Relaxed point defects in YNiTl (Pmma)

Each is one defect in a periodic cell, named by the atoms that it adds and removes. Nearby atoms may have rearranged, and its site needn't be the most stable one. Unless it was free, the lattice is the bulk crystal's, which may come from another functional.

One interstitial H atom (HNi12Tl12Y12), relaxed in r2SCAN with the lattice free:
37
Lattice="0 7.4522 0 0.0102 7.4522 7.5761 13.1732 -11.1783 0.0176" pbc="T T T"
Ni 5.421 -1.882 0.402
H 1.209 -0.002 0.425
Ni 1.141 1.744 0.413
Ni 5.421 1.879 0.402
Ni 1.141 5.706 0.413
Y 3.354 -0.002 1.14
Y 3.215 3.725 1.112
Tl 9.855 -5.599 1.421
Tl 9.855 -1.856 1.421
Y 12.585 -7.454 1.663
Y 7.182 -3.728 1.705
Y 12.497 -3.728 1.713
Y 7.172 -0.002 1.702
Tl 1.546 1.857 3.19
Tl 4.99 1.881 3.19
Tl 1.546 5.592 3.19
Tl 4.99 5.568 3.19
Ni 9.851 -3.728 3.39
Ni 9.848 -0.002 3.38
Ni 3.261 3.725 4.178
Ni 3.281 7.451 4.182
Tl 8.139 -1.866 4.382
Tl 11.583 -1.843 4.374
Tl 11.583 1.84 4.374
Tl 8.139 1.863 4.382
Y 0.561 7.451 5.835
Y 5.952 3.725 5.86
Y 5.958 7.451 5.858
Y 0.601 11.177 5.932
Tl 3.273 5.585 6.147
Tl 3.273 9.316 6.147
Y 9.862 3.725 6.447
Y 9.862 -0.002 6.452
Ni 11.964 -1.86 7.141
Ni 11.964 1.857 7.141
Ni 7.717 1.862 7.161
Ni 7.717 5.588 7.161
